Relaxed structures: amorphous SiO2/HfO2 with an oxide layer of 75% Nb and 25% Ra

Each slab has the added oxide between SiO2 below and HfO2 above. Learned potentials melted, quenched and relaxed it. DFT then relaxed only its middle, for up to 12 steps.

A slab (Hf24Nb6O113Ra2Si24), relaxed in r2SCAN:
169
Lattice="10.5 0 0 0 10.5 0 0 0 30" pbc="T T F"
O 10.116 6.56 5.346
O 10.09 9.16 5.276
O 9.346 1.275 5.36
O 9.196 4.045 5.492
O 2.081 8.043 5.586
Si 0.441 7.893 5.857
O 7.469 5.895 6.026
Si 9.087 5.543 6.137
O 7.614 9.796 6.148
Si 9.2 10.285 6.052
O 4.703 9.292 6.176
O 5.853 1.203 6.342
Si 9.341 2.633 6.281
O 4.55 5.86 6.333
Si 3.198 8.731 6.658
Si 6.062 10.117 6.688
O 5.995 3.833 6.803
Si 6.083 5.442 6.8
O 0.166 2.857 7.183
Si 6.465 2.39 7.285
O 8.076 2.392 7.261
O 2.293 9.936 7.252
Si 3.392 6.002 7.534
O 0.282 7.858 7.499
O 10.027 10.475 7.457
O 1.754 5.787 7.601
O 9.614 5.577 7.714
O 3.493 7.612 7.811
O 6.267 6.156 8.242
Si 1.002 10.329 8.152
Si 0.398 6.431 8.309
O 6.15 9.936 8.304
O 3.85 4.76 8.504
O 1.461 1.271 8.733
Si 0.568 2.601 8.725
O 6.029 2.026 8.803
O 1.471 3.789 9.225
Si 6.283 0.583 9.487
O 0.805 9.438 9.537
O 9.714 2.452 9.61
Si 2.969 4.084 9.748
Si 6.783 6.441 9.696
O 0.738 6.613 9.845
O 7.804 0.574 10.011
O 8.315 6.395 10.049
O 3.841 2.825 10.108
O 5.148 0.475 10.591
Si 8.941 1.52 10.693
O 5.806 6.816 10.856
O 2.536 5.059 10.988
Si 0.183 9.497 11.033
Si 4.195 1.668 11.225
O 10.02 0.442 11.266
Si 1.284 6.04 11.307
O 9.586 8.303 11.286
O 2.776 0.938 11.467
Si 9.053 6.804 11.539
O 10.247 5.766 11.902
O 8.421 2.345 11.958
O 1.972 7.072 12.305
O 1.216 9.466 12.285
O 4.872 2.413 12.433
Si 6.181 7.074 12.518
O 7.795 6.721 12.556
O 0.632 2.772 12.658
O 5.963 8.612 12.846
Nb 1.698 1.32 13.026
O 5.245 6.095 13.324
Si 2.003 8.381 13.27
O 3.449 9.067 13.364
Nb 9.404 2.093 13.675
Si 4.958 9.336 13.957
O 5.277 0.372 14.068
O 0.316 0.688 14.119
O 2.862 1.655 14.33
O 4.105 4.028 14.413
Nb 5.041 2.29 14.473
O 8.469 0.883 14.738
O 6.755 2.752 14.664
Si 4.538 5.503 14.72
O 1.306 8.179 14.687
O 9.338 3.371 14.91
O 3.404 6.455 15.386
O 5.084 8.621 15.366
O 5.679 5.754 15.878
Nb 8.136 2 16.35
O 0.72 5.647 16.297
O 4.639 2.096 16.354
Nb 1.365 7.256 16.493
Ra 8.431 5.781 16.55
Ra 2.151 0.486 16.707
Nb 4.834 7.296 16.784
O 7.148 3.42 17.12
O 10.4 8.181 17.114
O 7.032 0.849 17.237
O 3.067 8.251 17.193
O 6.555 7.823 17.314
O 9.673 2.128 17.428
Hf 5.756 2.267 18.069
O 4.501 6.59 18.575
O 4.138 1.239 18.803
O 1.409 6.95 18.835
O 8.799 4.426 18.911
O 1.451 1.713 18.998
O 4.784 3.848 19.043
O 8.504 7.05 18.994
O 1.476 4.216 19.087
O 1.437 9.505 19.085
O 8.467 9.595 19.1
Hf 10.262 3.099 19.182
Hf 6.844 8.317 19.244
O 4.917 9.191 19.173
Hf 10.18 8.233 19.302
Hf 3.106 8.147 19.37
Hf 3.038 2.882 19.594
O 6.566 1.394 19.929
O 9.886 1.558 20.446
Hf 4.809 0.253 20.524
Hf 4.972 5.413 20.469
Hf 8.394 5.553 20.499
O 6.513 6.776 20.471
Hf 1.322 0.366 20.573
Hf 8.251 0.399 20.589
Hf 1.393 5.651 20.555
O 3.18 6.733 20.773
O 10.213 6.801 20.765
O 3.095 1.526 21.049
O 10.191 4.244 21.026
O 6.676 4.356 21.029
O 3.101 9.506 20.989
O 10.168 9.542 21.009
O 6.642 9.562 21.042
O 3.159 4.269 21.061
O 1.386 0.182 22.677
O 4.898 0.177 22.681
O 8.398 0.181 22.678
O 1.381 5.429 22.674
O 4.897 5.426 22.676
O 8.385 5.432 22.677
O 1.387 2.906 22.867
O 4.889 2.9 22.865
O 8.387 2.905 22.869
O 1.392 8.156 22.863
O 4.894 8.153 22.869
O 8.393 8.154 22.874
Hf 3.138 4.019 23.155
Hf 6.638 4.023 23.16
Hf 10.136 4.024 23.158
Hf 3.143 9.272 23.16
Hf 6.645 9.272 23.163
Hf 10.142 9.276 23.161
Hf 1.387 1.439 24.259
Hf 4.89 1.438 24.26
Hf 8.39 1.438 24.26
Hf 1.389 6.689 24.254
Hf 4.892 6.686 24.257
Hf 8.391 6.686 24.261
O 3.14 0.147 24.628
O 6.646 0.148 24.632
O 10.143 0.148 24.634
O 3.139 5.397 24.619
O 6.64 5.397 24.633
O 10.136 5.398 24.629
O 3.139 2.588 24.685
O 6.636 2.59 24.689
O 10.137 2.59 24.687
O 3.14 7.836 24.685
O 6.64 7.838 24.691
O 10.145 7.839 24.687

A slab (Hf24Nb6O113Ra2Si24), relaxed in r2SCAN:
169
Lattice="10.5 0 0 0 10.5 0 0 0 30" pbc="T T F"
O 8.869 8.301 5.346
O 10.175 5.834 5.467
O 0.759 0.532 5.603
O 0.396 3.266 5.649
O 6.502 7.397 5.593
O 6.655 10.052 5.596
O 6.299 2.237 5.732
O 8.28 4 5.747
O 0.887 8.255 5.907
Si 10.03 7.358 6.034
Si 7.415 8.677 5.99
Si 9.808 4.388 6.141
O 5.803 4.938 6.145
Si 6.811 3.659 6.339
Si 0.844 1.93 6.454
Si 6.358 0.833 6.577
Si 0.954 9.727 6.589
Si 6.037 6.415 6.788
O 2.39 1.992 7.017
O 4.859 0.7 7.293
O 2.43 9.941 7.257
O 4.779 7.23 7.43
O 7.738 0.859 7.475
O 9.678 7.114 7.597
O 7.6 8.695 7.632
O 10.159 9.803 7.611
Si 3.263 0.778 7.727
O 10.222 1.77 7.653
O 9.866 4.404 7.756
O 6.827 3.411 7.935
O 7.197 6.24 7.947
Si 9.21 0.554 8.123
Si 8.287 7.394 8.365
O 2.878 5.903 8.497
O 1.644 3.73 8.831
O 4.265 3.652 8.754
Si 3.914 7.117 8.773
Si 0.122 4.123 9.137
Si 5.852 3.785 9.208
O 3.479 0.828 9.31
Si 2.975 4.479 9.296
O 2.615 8.154 9.303
O 8.936 0.395 9.689
O 5.763 5.31 9.739
O 8.718 7.299 9.9
O 4.845 7.424 10.027
O 10.122 2.918 10.11
O 0.1 5.485 10.054
O 0.47 9.477 10.408
O 6.453 2.996 10.534
Si 1.901 8.674 10.657
Si 9.282 6.039 10.787
Si 3.175 0.772 10.871
O 8.307 4.774 10.903
O 1.918 1.763 11.001
O 2.967 4.566 10.954
Si 9.735 10.347 10.967
Si 5.54 6.331 11.062
Si 0.474 2.357 11.366
O 2.865 9.782 11.355
O 6.832 7.314 11.475
Si 7.107 3.992 11.67
O 10.145 1.089 11.943
O 4.341 1.254 11.883
O 1.513 7.713 11.902
O 8.628 9.564 11.878
O 6.027 5.088 12.127
O 9.405 6.691 12.289
O 4.447 6.793 12.304
O 0.834 3.582 12.357
Si 2.353 4.212 12.449
Nb 8.05 7.995 12.667
O 7.621 3.419 13.109
O 3.279 3.162 13.266
Si 4.156 1.823 13.39
O 2.204 5.487 13.407
Hf 1.625 7.28 13.807
O 6.438 8.066 13.883
O 5.613 2.011 14.053
Nb 4.954 6.884 14.063
O 3.359 0.717 14.36
O 8.937 8.341 14.364
O 5.03 4.982 14.473
O 3.421 7.781 14.581
Nb 6.893 3.385 14.913
O 1.218 9.193 15.116
O 0.29 6.743 15.244
Ra 6.381 10.327 15.561
O 8.056 2.199 15.732
O 7.501 4.957 15.768
Nb 2.409 10.46 15.845
Nb 9.794 8.614 15.994
O 0.045 3.762 16.241
O 5.512 6.703 16.172
O 9.563 10.421 16.151
O 1.404 1.446 16.255
O 5.383 3.227 16.285
O 2.83 5.172 16.33
Nb 4.626 4.955 16.382
Hf 9.97 1.958 16.65
O 4.034 9.837 16.64
Hf 0.62 5.485 16.856
O 7.949 8.189 16.917
Hf 7.332 6.274 17.339
O 0.232 7.848 17.464
O 9.237 5.533 17.968
O 2.012 10.117 18.024
O 5.785 5.134 18.178
O 5.995 0.058 18.392
O 1.649 5.218 18.522
O 9.988 1.927 18.601
O 5.471 8.032 18.618
Hf 3.976 9.29 18.648
O 9.19 9.771 18.792
Hf 7.269 8.922 18.884
Hf 0.671 9.012 19.112
O 7.774 7.07 19.343
O 2.59 7.976 19.421
O 4.809 2.727 19.665
Ra 2.068 2.254 19.785
Hf 5.601 4.481 20.03
Hf 9.079 0.859 20.089
Hf 5.831 1.08 20.118
O 7.527 2.099 20.069
Hf 9.229 5.833 20.073
Hf 1.999 6.184 20.155
O 0.182 7.312 20.158
O 4.083 10.362 20.369
O 7.498 4.806 20.64
O 3.78 5.092 20.589
O 7.383 10.043 20.614
O 0.415 10.402 20.596
O 0.405 4.776 20.688
O 2.147 0.943 22.265
O 5.65 0.938 22.264
O 9.155 0.942 22.268
O 2.15 6.193 22.276
O 5.652 6.188 22.273
O 9.158 6.191 22.272
O 2.154 3.666 22.472
O 5.65 3.662 22.462
O 9.155 3.665 22.467
O 2.154 8.913 22.464
O 5.655 8.911 22.458
O 9.158 8.914 22.462
Hf 3.905 10.028 22.744
Hf 7.406 10.029 22.747
Hf 0.404 4.782 22.761
Hf 3.903 4.78 22.76
Hf 7.402 4.779 22.753
Hf 0.405 10.033 22.75
Hf 5.651 2.191 23.849
Hf 2.152 2.191 23.854
Hf 9.152 2.193 23.854
Hf 2.155 7.447 23.859
Hf 5.656 7.445 23.854
Hf 9.157 7.445 23.855
O 0.402 0.9 24.225
O 3.9 0.897 24.215
O 7.402 0.898 24.22
O 7.407 6.149 24.225
O 0.404 6.152 24.234
O 3.905 6.152 24.23
O 0.402 3.342 24.287
O 3.904 3.339 24.287
O 7.399 3.339 24.277
O 0.406 8.596 24.282
O 3.908 8.594 24.278
O 7.406 8.591 24.276

A slab (Hf24Nb6O113Ra2Si24), relaxed in r2SCAN:
169
Lattice="10.5 0 0 0 10.5 0 0 0 30" pbc="T T F"
O 4.819 0.511 5.308
O 2.461 5.691 5.472
O 5.513 8.206 5.46
O 10.147 10.12 5.548
O 2.208 0.648 5.636
O 5.112 5.533 5.649
O 7.657 6.452 5.613
O 1.726 8.403 5.575
O 7.354 10.024 5.576
O 3.628 3.132 5.662
O 10.402 6.494 5.842
Si 5.764 9.775 5.903
Si 3.611 1.467 5.985
Si 3.704 4.766 6.074
Si 6.106 6.777 6.052
Si 1.471 6.856 6.109
Si 1.202 9.896 6.055
Si 8.765 9.824 6.393
Si 8.962 6.721 6.584
O 8.879 8.307 6.989
O 5.441 9.821 7.51
O 8.666 0.412 7.582
O 3.866 1.414 7.585
O 8.414 3.063 7.73
O 3.632 4.993 7.695
O 1.766 6.825 7.718
O 6.324 6.992 7.657
O 1.096 9.805 7.659
O 8.94 5.704 7.863
Si 5.03 0.634 8.402
Si 7.987 1.631 8.379
O 6.371 1.542 8.452
Si 3.048 6.274 8.54
Si 8.961 4.293 8.66
O 4.09 7.516 8.738
O 0.04 3.918 9.021
Si 5.664 7.147 9.1
Si 0.818 10.327 9.124
O 0.909 1.436 9.212
O 5.988 5.676 9.705
O 9.914 9.739 9.681
O 4.461 0.437 9.895
O 8.365 1.552 9.938
O 1.981 9.582 9.948
Si 0.7 2.812 10.046
O 8.197 4.216 10.088
O 2.498 6.003 10.084
O 6.3 8.226 10.123
O 2.066 3.19 10.843
Si 6.078 4.54 10.846
O 9.622 7.326 10.795
Si 8.342 2.774 11.021
O 4.504 4.182 10.952
O 6.572 2.942 11.149
Si 9.641 8.945 11.052
O 10.095 2.503 11.233
Si 4.389 0.431 11.513
Si 2.018 9.331 11.531
Si 2.436 6.502 11.644
Si 6.644 8.801 11.615
O 8.178 9.351 11.635
O 2.96 8.03 11.778
O 9.934 4.763 11.964
O 0.45 9.298 12.02
O 5.586 9.957 11.964
O 2.93 0.023 12.126
Si 9.968 6.329 12.055
O 6.769 5.194 12.173
O 4.527 1.874 12.252
Nb 3.318 3.591 12.316
O 1.008 6.645 12.392
O 8.261 2.759 12.686
O 3.245 5.529 12.652
O 6.445 7.676 12.781
Si 7.291 6.346 13.201
O 8.857 6.755 13.171
Nb 6.306 2.646 13.331
Nb 10.285 3.213 13.291
O 1.757 3.406 13.502
O 4.768 3.711 13.796
O 6.381 0.953 13.962
O 10.32 1.575 13.98
O 6.955 5.722 14.634
O 9.585 4.12 14.806
O 7.155 3.002 15.092
Ra 4.59 5.955 15.64
O 7.758 9.657 15.584
Nb 7.268 1.101 15.83
Nb 8.169 4.803 16.163
Ra 0.728 2.177 16.345
O 8.492 6.652 16.385
O 8.787 1.404 16.706
Nb 7.995 8.415 16.909
O 6.087 7.828 17.031
O 5.918 0.959 17.05
O 6.553 4.604 17.108
O 9.844 8.657 17.444
O 9.55 4.464 17.453
O 4.387 2.852 18.739
O 4.402 6.18 18.655
O 7.413 9.23 18.675
O 1.708 3.076 18.791
O 1.623 6.203 18.753
O 1.704 9.851 18.905
O 6.911 2.728 19.027
Hf 5.635 7.867 19.012
Hf 0.52 7.996 18.957
O 4.68 9.736 18.977
Hf 5.478 1.184 19.057
O 9.829 2.433 19.121
Hf 5.693 4.481 19.115
O 6.918 6.21 19.088
Hf 0.248 4.518 19.191
O 9.732 6.59 19.542
Hf 0.209 0.717 19.68
O 9.872 9.337 19.999
Hf 2.964 2.885 20.347
Hf 2.978 6.226 20.341
Hf 3.13 9.694 20.404
O 3.994 1.083 20.521
Hf 8.261 2.674 20.477
O 9.334 4.391 20.643
O 4.149 4.539 20.602
Hf 8.145 6.089 20.583
O 4.168 7.897 20.572
Hf 8.018 9.759 20.552
O 6.723 0.854 20.776
O 1.64 7.972 20.829
O 6.831 4.439 20.936
O 1.569 4.553 20.909
O 9.219 0.936 20.993
O 1.567 1.08 20.976
O 7.017 7.982 20.95
O 2.747 2.727 22.592
O 7.999 2.728 22.61
O 2.742 6.226 22.591
O 7.994 6.231 22.609
O 2.748 9.74 22.593
O 8.003 9.737 22.61
O 0.217 2.728 22.796
O 5.473 2.73 22.802
O 0.214 6.227 22.793
O 5.469 6.232 22.796
O 0.22 9.729 22.798
O 5.474 9.733 22.801
Hf 1.334 0.98 23.078
Hf 6.588 0.981 23.095
Hf 1.33 4.478 23.076
Hf 6.584 4.48 23.092
Hf 1.329 7.978 23.074
Hf 6.584 7.981 23.093
Hf 3.994 2.729 24.183
Hf 9.251 2.725 24.193
Hf 3.992 6.229 24.18
Hf 9.248 6.226 24.192
Hf 3.996 9.733 24.181
Hf 9.253 9.728 24.193
O 2.699 4.481 24.549
O 2.7 7.982 24.544
O 2.703 0.984 24.554
O 5.143 0.98 24.615
O 7.957 0.98 24.571
O 10.4 0.977 24.613
O 5.139 4.482 24.61
O 7.953 4.479 24.566
O 10.396 4.477 24.61
O 5.139 7.98 24.611
O 7.954 7.98 24.566
O 10.396 7.974 24.608

A slab (Hf24Nb6O113Ra2Si24), relaxed in r2SCAN:
169
Lattice="10.5 0 0 0 10.5 0 0 0 30" pbc="T T F"
O 3.032 5.545 5.314
O 1.016 7.548 5.349
O 3.666 2.724 5.391
O 10.329 9.98 5.54
O 8.821 7.913 5.615
O 6.169 8.656 5.739
O 4.324 0.111 5.776
O 1.853 0.997 5.922
O 9.912 2.078 6.036
O 6.963 6.157 5.979
Si 2.386 6.914 5.996
O 3.54 8.05 5.977
Si 10.304 8.427 6.018
Si 3.625 4.202 6.081
Si 3.38 1.358 6.243
Si 7.364 7.682 6.283
Si 4.714 9.126 6.32
Si 0.332 0.782 6.358
O 5.187 4.408 6.448
O 7.902 3.769 6.468
O 10.488 4.592 6.759
Si 6.7 4.818 6.825
Si 9.413 3.357 6.903
O 2.556 3.998 7.304
O 1.871 6.428 7.48
O 10.494 8.426 7.648
Si 1.29 4.928 7.716
O 3.558 1.579 7.85
O 7.48 7.823 7.882
O 4.841 9.188 7.922
O 0.295 0.471 7.961
O 6.757 5.049 8.436
O 9.469 2.91 8.464
Si 10.331 9.633 8.737
O 4.723 3.605 9.064
O 0.878 4.598 9.225
Si 4.109 2.096 9.263
O 8.823 9.527 9.324
Si 7.721 8.329 9.375
Si 5.066 9.762 9.425
O 5.17 0.89 9.609
Si 5.7 4.771 9.63
Si 10.215 3.596 9.78
O 6.403 9.043 9.953
O 0.769 9.294 9.996
O 4.705 5.958 10.148
O 8.118 6.971 10.179
O 2.939 2.238 10.35
O 3.843 9.264 10.354
O 0.408 2.496 10.747
O 9.276 4.561 10.675
O 6.744 4.67 10.887
Si 8.106 5.587 11.045
Si 1.857 2.544 11.521
Si 0.497 9.236 11.584
Si 4.606 6.318 11.737
Si 3.413 8.9 11.858
O 3.355 7.291 12.025
O 9.972 10.418 12.027
O 5.846 7.225 12.208
O 1.953 9.432 12.217
O 1.981 3.925 12.341
O 10.4 7.916 12.289
O 7.744 8.914 12.347
O 8.165 6.159 12.587
O 2.117 1.419 12.694
O 4.653 2.252 12.658
O 4.542 5.005 12.651
Si 7.242 7.486 12.937
O 4.308 9.752 12.943
Si 8.722 10.046 12.98
O 7.929 0.943 13.216
Si 4.765 3.644 13.476
Nb 3.652 0.87 13.698
O 0.991 5.943 13.789
O 6.243 3.631 14.161
Nb 0.11 7.54 14.223
Nb 1.741 4.261 14.289
O 9.214 9.362 14.39
O 7.169 7.565 14.548
Nb 7.079 1.86 14.644
O 3.573 3.572 14.599
O 0.585 3.037 14.704
O 5.179 1.28 14.995
O 1.313 8.492 15.004
O 2.906 0.533 15.358
O 8.256 2.674 15.631
O 9.679 6.6 15.718
O 7.28 0.236 15.792
Nb 7.656 8.955 15.949
O 1.698 5.141 16.226
Ra 7.176 5.203 16.195
Ra 0.332 0.748 16.373
Hf 4.309 1.208 16.919
O 6.193 8.409 16.976
Nb 0.209 5.737 17.143
O 9.062 8.901 17.067
O 9.476 4.376 17.334
O 5.53 2.663 17.389
O 2.789 2.219 17.504
O 0.203 7.136 18.455
O 4.56 10.364 18.498
O 0.473 2.256 18.879
O 0.806 4.784 18.942
O 7.436 4.776 18.924
O 0.369 10.052 18.854
O 7.712 2.269 19.007
O 4.087 4.42 19.016
O 7.681 7.491 18.992
Hf 6.059 8.77 19.015
O 7.656 10.013 19.009
Hf 2.275 3.352 19.075
Hf 5.947 3.379 19.235
Hf 9.4 8.683 19.21
Hf 9.333 3.409 19.282
O 5.5 7.115 20.06
O 2.581 1.851 20.329
O 2.454 7.053 20.293
Hf 0.636 0.72 20.406
Hf 7.595 6.081 20.447
Hf 4.035 0.435 20.497
Hf 7.662 0.843 20.5
O 5.66 1.829 20.468
Hf 3.998 5.845 20.517
Hf 0.723 6.154 20.474
O 9.47 7.208 20.706
O 9.406 1.913 20.776
O 9.281 4.678 20.849
O 5.801 9.77 20.884
O 9.344 9.897 20.943
O 2.287 4.551 20.963
O 5.888 4.675 20.968
O 2.344 9.933 20.962
O 0.588 0.529 22.589
O 4.095 0.531 22.584
O 7.598 0.525 22.593
O 0.584 5.777 22.589
O 4.093 5.776 22.585
O 7.589 5.775 22.589
O 7.588 3.248 22.778
O 0.588 3.252 22.777
O 4.091 3.255 22.778
O 0.592 8.504 22.78
O 4.096 8.506 22.768
O 7.598 8.501 22.78
Hf 2.339 4.372 23.07
Hf 5.842 4.372 23.072
Hf 9.337 4.371 23.07
Hf 2.345 9.624 23.067
Hf 5.849 9.624 23.067
Hf 9.345 9.624 23.078
Hf 0.59 1.788 24.169
Hf 4.092 1.789 24.167
Hf 7.59 1.787 24.173
Hf 0.589 7.038 24.169
Hf 4.092 7.041 24.162
Hf 7.591 7.036 24.171
O 2.346 0.5 24.534
O 5.843 0.5 24.536
O 9.345 0.499 24.549
O 9.339 5.747 24.541
O 2.34 5.752 24.535
O 5.842 5.75 24.541
O 2.34 2.94 24.598
O 5.84 2.941 24.602
O 9.339 2.939 24.598
O 2.345 8.191 24.592
O 5.84 8.191 24.592
O 9.342 8.189 24.605

A slab (Hf24Nb6O113Ra2Si24), relaxed in r2SCAN:
169
Lattice="10.5 0 0 0 10.5 0 0 0 30" pbc="T T F"
O 9.397 2.346 5.354
O 0.727 4.237 5.388
O 8.346 4.826 5.361
O 1.41 1.772 5.824
Si 9.644 3.925 5.756
O 10.32 10.194 5.845
O 3.377 3.662 6.032
O 6.551 6.678 5.968
Si 10.37 1.303 6.14
Si 1.814 3.294 6.234
O 2.364 9.515 6.349
Si 7.235 5.285 6.478
O 6.019 4.172 6.623
O 4.699 8.564 6.573
Si 0.819 9.331 6.8
O 4.219 6.012 6.893
Si 4.443 4.417 7.015
Si 5.361 7.169 6.96
O 0.429 7.787 7.128
O 9.6 4.135 7.343
Si 3.451 9.07 7.477
O 9.992 1.498 7.722
O 1.483 3.366 7.832
O 7.773 5.666 7.987
O 2.749 7.837 8.315
O 0.869 9.965 8.3
O 4.112 3.984 8.54
Si 0.24 4.218 8.462
Si 1.226 7.245 8.477
O 5.928 7.349 8.488
O 4.053 10.207 8.48
O 0.948 5.666 8.573
Si 10.428 0.563 8.975
Si 7.115 6.583 9.185
O 8.994 0.012 9.47
O 6.246 0.718 9.641
O 10.151 3.728 9.867
Si 4.865 10.342 9.889
O 0.658 7.725 9.967
O 7.819 7.763 10.047
O 0.931 1.12 10.125
Si 3.848 3.976 10.094
Si 7.752 0.637 10.316
O 6.278 5.707 10.255
O 2.757 2.906 10.545
O 3.392 5.458 10.505
O 5.431 8.998 10.634
O 8.208 2.097 10.736
O 3.676 0.513 10.775
Si 2.311 1.4 10.953
O 5.203 3.629 11.085
Si 9.268 3.28 11.183
Si 6.939 8.589 11.195
O 8.14 4.469 11.383
Si 6.581 4.703 11.439
O 7.596 10.063 11.535
Si 0.561 7.491 11.584
Si 2.922 5.838 12.007
O 1.319 6.07 11.99
O 9.623 7.597 12.276
O 3.664 7.231 12.415
O 1.47 8.601 12.377
O 1.94 1.278 12.503
O 10.039 2.995 12.498
O 6.946 7.782 12.562
Si 4.789 3.729 12.898
O 3.401 4.577 12.942
O 6.042 4.811 12.962
Si 2.765 8.267 13.296
O 4.981 2.309 13.435
O 3.273 9.773 13.661
Si 2.164 0.512 13.89
Nb 8.467 7.585 13.89
O 8.663 5.924 14.318
O 0.743 0.074 14.529
Ra 5.798 0.193 14.688
O 2.639 7.485 14.708
O 2.957 1.421 14.949
Ra 9.541 3.503 14.945
O 6.814 8.082 15.079
O 9.524 8.65 15.107
O 6.959 2.86 15.686
O 1.374 3.496 16.142
Nb 10.448 9.991 16.229
O 4.157 3.682 16.382
Nb 2.648 2.4 16.563
Nb 2.603 7.329 16.627
O 8.886 0.417 16.685
Nb 6.14 7.518 16.731
O 4.588 6.426 16.788
O 1.409 8.723 16.796
O 1.469 6.005 16.919
O 1.235 0.847 16.953
O 4.805 1.342 17.016
Nb 5.809 3.036 17.013
O 7.736 6.407 17.011
O 5.156 9.076 17.068
O 6.172 4.443 18.391
O 6.74 1.947 18.536
O 10.161 9.801 18.531
O 2.705 2.167 18.558
O 9.945 4.623 18.622
O 10.007 7.114 18.747
O 3.005 7.297 18.655
O 6.774 9.892 18.745
Hf 4.963 0.302 18.788
O 2.956 4.754 18.848
Hf 8.342 5.926 18.848
O 6.332 7.169 18.846
O 3.086 10.057 18.835
Hf 8.465 0.548 18.883
O 10.056 1.872 18.853
Hf 1.306 0.59 19.045
Hf 1.138 5.747 19.022
Hf 4.648 5.809 19.101
Hf 6.472 3.131 20.233
Hf 9.887 3.255 20.239
Hf 10.111 8.446 20.245
Hf 2.954 3.241 20.268
O 8.091 4.359 20.269
Hf 3.065 8.534 20.287
Hf 6.696 8.537 20.315
O 4.776 1.719 20.436
O 4.898 9.474 20.445
O 1.155 4.295 20.491
O 4.787 4.298 20.52
O 1.278 9.577 20.513
O 8.469 9.637 20.465
O 8.258 7.062 20.65
O 1.365 1.777 20.728
O 8.201 1.795 20.665
O 1.286 7.018 20.671
O 4.591 6.964 20.74
O 3.01 2.898 22.349
O 6.51 2.9 22.35
O 10.004 2.902 22.351
O 3.009 8.15 22.361
O 6.511 8.152 22.362
O 10.003 8.153 22.363
O 3.011 0.371 22.546
O 6.513 0.372 22.549
O 10.011 0.373 22.549
O 3.012 5.624 22.552
O 6.514 5.625 22.554
O 10.012 5.626 22.557
Hf 1.262 1.487 22.832
Hf 4.763 1.486 22.832
Hf 8.261 1.49 22.835
Hf 1.262 6.739 22.846
Hf 4.764 6.738 22.846
Hf 8.262 6.742 22.849
Hf 3.012 4.149 23.935
Hf 6.513 4.149 23.937
Hf 10.012 4.151 23.938
Hf 3.012 9.405 23.941
Hf 6.512 9.404 23.944
Hf 10.011 9.406 23.945
O 1.261 2.857 24.303
O 4.762 2.856 24.304
O 8.26 2.857 24.309
O 1.259 8.11 24.316
O 4.761 8.109 24.318
O 8.259 8.11 24.324
O 1.263 0.052 24.363
O 4.761 0.052 24.364
O 8.262 0.053 24.366
O 1.265 5.297 24.369
O 4.762 5.296 24.368
O 8.264 5.298 24.37
